Relaxed structures from a DFT study of SiCl2 adsorbed on Ru(0001) precovered with 15.7 Si per nm²

They can include metastable forms and reference structures, such as a clean host or a free molecule. Learned potentials proposed many of the starting structures, and made any amorphous part.

A slab (Cl2Ru64Si17), relaxed in rev-vdW-DF2 with the first 32 atoms held:
83
Lattice="10.8425 0 0 -5.4212 9.3898 0 0 0 25" pbc="T T F"
Ru 0 1.565 6
Ru 2.711 1.565 6
Ru 5.421 1.565 6
Ru 8.132 1.565 6
Ru -1.355 3.912 6
Ru 1.355 3.912 6
Ru 4.066 3.912 6
Ru 6.777 3.912 6
Ru -2.711 6.26 6
Ru 0 6.26 6
Ru 2.711 6.26 6
Ru 5.421 6.26 6
Ru -4.066 8.607 6
Ru -1.355 8.607 6
Ru 1.355 8.607 6
Ru 4.066 8.607 6
Ru 1.355 0.783 8.138
Ru 4.066 0.783 8.138
Ru 6.777 0.783 8.138
Ru 9.487 0.783 8.138
Ru 0 3.13 8.138
Ru 2.711 3.13 8.138
Ru 5.421 3.13 8.138
Ru 8.132 3.13 8.138
Ru -1.355 5.477 8.138
Ru 1.355 5.477 8.138
Ru 4.066 5.477 8.138
Ru 6.777 5.477 8.138
Ru -2.711 7.825 8.138
Ru 0 7.825 8.138
Ru 2.711 7.825 8.138
Ru 5.421 7.825 8.138
Ru 0.013 1.562 10.239
Ru 2.715 1.556 10.241
Ru 8.13 1.566 10.249
Ru 1.358 3.912 10.237
Ru -2.706 6.26 10.244
Ru 0.01 6.254 10.239
Ru 2.712 6.258 10.236
Ru 5.431 6.261 10.241
Ru -4.06 8.604 10.247
Ru -1.353 8.603 10.244
Ru 4.075 8.598 10.239
Ru 5.431 1.572 10.255
Ru -1.352 3.904 10.251
Ru 4.085 3.901 10.252
Ru 6.775 3.9 10.255
Ru 1.364 8.608 10.251
Ru 1.352 0.788 12.416
Ru 4.05 0.774 12.392
Ru 6.772 0.769 12.434
Ru 9.501 0.774 12.36
Ru 0.008 3.134 12.398
Ru 2.697 3.127 12.36
Ru 8.142 3.141 12.434
Ru -1.35 5.484 12.373
Ru 1.359 5.475 12.411
Ru 4.061 5.491 12.36
Ru 6.776 5.495 12.392
Ru -2.705 7.822 12.417
Ru -0.003 7.817 12.373
Ru 2.712 7.816 12.398
Ru 5.415 7.825 12.416
Ru 5.429 3.126 12.5
Si 5.364 1.416 14.348
Si 8.22 1.514 14.311
Si 4.015 3.942 14.324
Si 6.876 4.036 14.348
Si 0.019 1.567 14.419
Si 2.672 1.584 14.408
Si -1.301 3.928 14.391
Si 1.378 3.909 14.429
Si 2.725 6.242 14.429
Si -2.653 6.273 14.413
Si 0.014 6.252 14.407
Si 5.386 6.284 14.408
Si -4.052 8.6 14.425
Si -1.337 8.551 14.413
Si 1.37 8.553 14.392
Si 4.074 8.59 14.419
Si 6.393 2.569 16.196
Cl 4.948 3.4 17.456
Cl 7.706 1.812 17.614

A slab (Cl2Ru64Si17), relaxed in rev-vdW-DF2 with the first 32 atoms held:
83
Lattice="10.8425 0 0 -5.4212 9.3898 0 0 0 25" pbc="T T F"
Ru 0 1.565 6
Ru 2.711 1.565 6
Ru 5.421 1.565 6
Ru 8.132 1.565 6
Ru -1.355 3.912 6
Ru 1.355 3.912 6
Ru 4.066 3.912 6
Ru 6.777 3.912 6
Ru -2.711 6.26 6
Ru 0 6.26 6
Ru 2.711 6.26 6
Ru 5.421 6.26 6
Ru -4.066 8.607 6
Ru -1.355 8.607 6
Ru 1.355 8.607 6
Ru 4.066 8.607 6
Ru 1.355 0.783 8.138
Ru 4.066 0.783 8.138
Ru 6.777 0.783 8.138
Ru 9.487 0.783 8.138
Ru 0 3.13 8.138
Ru 2.711 3.13 8.138
Ru 5.421 3.13 8.138
Ru 8.132 3.13 8.138
Ru -1.355 5.477 8.138
Ru 1.355 5.477 8.138
Ru 4.066 5.477 8.138
Ru 6.777 5.477 8.138
Ru -2.711 7.825 8.138
Ru 0 7.825 8.138
Ru 2.711 7.825 8.138
Ru 5.421 7.825 8.138
Ru 0.006 1.561 10.246
Ru 2.713 1.561 10.245
Ru 8.141 1.555 10.239
Ru -1.343 3.91 10.239
Ru 1.36 3.903 10.241
Ru 6.774 3.914 10.249
Ru 0.002 6.26 10.237
Ru -4.062 8.608 10.245
Ru -1.345 8.602 10.239
Ru 1.356 8.605 10.237
Ru 4.076 8.608 10.241
Ru 5.43 1.566 10.251
Ru 4.076 3.92 10.255
Ru 2.73 6.249 10.252
Ru 5.42 6.248 10.255
Ru -2.707 6.252 10.251
Ru 1.361 0.779 12.417
Ru 4.063 0.774 12.373
Ru 6.777 0.774 12.398
Ru 9.481 0.783 12.415
Ru -0.003 3.135 12.415
Ru 2.694 3.122 12.393
Ru 5.417 3.116 12.433
Ru 8.146 3.122 12.359
Ru -1.347 5.481 12.398
Ru 1.341 5.475 12.36
Ru 6.787 5.488 12.433
Ru -2.705 7.831 12.373
Ru 0.004 7.823 12.41
Ru 2.706 7.838 12.36
Ru 5.42 7.843 12.393
Ru 4.074 5.473 12.5
Si 4.01 3.764 14.348
Si 6.866 3.861 14.311
Si 2.659 6.29 14.323
Si 5.522 6.382 14.348
Si 2.729 1.51 14.413
Si 5.436 1.511 14.393
Si 8.14 1.549 14.419
Si 0.013 1.557 14.424
Si -1.338 3.914 14.419
Si 1.314 3.931 14.408
Si -2.656 6.274 14.393
Si 0.023 6.257 14.429
Si -4.009 8.62 14.413
Si -1.343 8.6 14.407
Si 1.369 8.59 14.429
Si 4.029 8.634 14.408
Si 5.027 4.923 16.198
Cl 3.584 5.755 17.46
Cl 6.342 4.164 17.612

A slab (Cl2Ru64Si17), relaxed in rev-vdW-DF2 with the first 32 atoms held:
83
Lattice="10.8425 0 0 -5.4212 9.3898 0 0 0 25" pbc="T T F"
Ru 0 1.565 6
Ru 2.711 1.565 6
Ru 5.421 1.565 6
Ru 8.132 1.565 6
Ru -1.355 3.912 6
Ru 1.355 3.912 6
Ru 4.066 3.912 6
Ru 6.777 3.912 6
Ru -2.711 6.26 6
Ru 0 6.26 6
Ru 2.711 6.26 6
Ru 5.421 6.26 6
Ru -4.066 8.607 6
Ru -1.355 8.607 6
Ru 1.355 8.607 6
Ru 4.066 8.607 6
Ru 1.355 0.783 8.138
Ru 4.066 0.783 8.138
Ru 6.777 0.783 8.138
Ru 9.487 0.783 8.138
Ru 0 3.13 8.138
Ru 2.711 3.13 8.138
Ru 5.421 3.13 8.138
Ru 8.132 3.13 8.138
Ru -1.355 5.477 8.138
Ru 1.355 5.477 8.138
Ru 4.066 5.477 8.138
Ru 6.777 5.477 8.138
Ru -2.711 7.825 8.138
Ru 0 7.825 8.138
Ru 2.711 7.825 8.138
Ru 5.421 7.825 8.138
Ru 0.008 1.557 10.237
Ru 2.715 1.556 10.237
Ru 5.423 1.567 10.238
Ru 8.141 1.567 10.237
Ru -1.353 3.911 10.239
Ru 4.077 3.912 10.24
Ru 6.782 3.912 10.247
Ru -2.708 6.252 10.248
Ru 5.429 6.252 10.247
Ru -4.059 8.607 10.239
Ru 1.363 8.597 10.246
Ru 4.067 8.604 10.25
Ru 1.36 3.924 10.251
Ru 0.018 6.252 10.258
Ru 2.703 6.253 10.258
Ru -1.344 8.605 10.251
Ru 1.356 0.785 12.409
Ru 4.062 0.787 12.397
Ru 6.777 0.802 12.355
Ru 9.491 0.788 12.394
Ru -0.01 3.116 12.36
Ru 2.717 3.114 12.357
Ru 5.417 3.124 12.417
Ru 8.134 3.124 12.408
Ru -1.37 5.468 12.395
Ru 4.078 5.471 12.394
Ru 6.775 5.486 12.427
Ru -2.717 7.825 12.376
Ru -0.008 7.832 12.43
Ru 2.722 7.833 12.429
Ru 5.431 7.829 12.372
Ru 1.352 5.484 12.51
Si 1.355 3.82 14.321
Si -0.146 6.289 14.346
Si 2.866 6.294 14.346
Si 1.369 8.717 14.313
Si 0.02 1.563 14.435
Si 2.715 1.563 14.431
Si 5.424 1.57 14.42
Si 8.162 1.571 14.42
Si -1.353 3.842 14.403
Si 4.064 3.85 14.402
Si 6.784 3.903 14.424
Si -2.735 6.28 14.42
Si 5.461 6.299 14.418
Si -4.052 8.603 14.406
Si -1.375 8.633 14.393
Si 4.108 8.64 14.391
Si 1.361 6.583 16.197
Cl 1.347 4.915 17.455
Cl 1.377 8.101 17.611
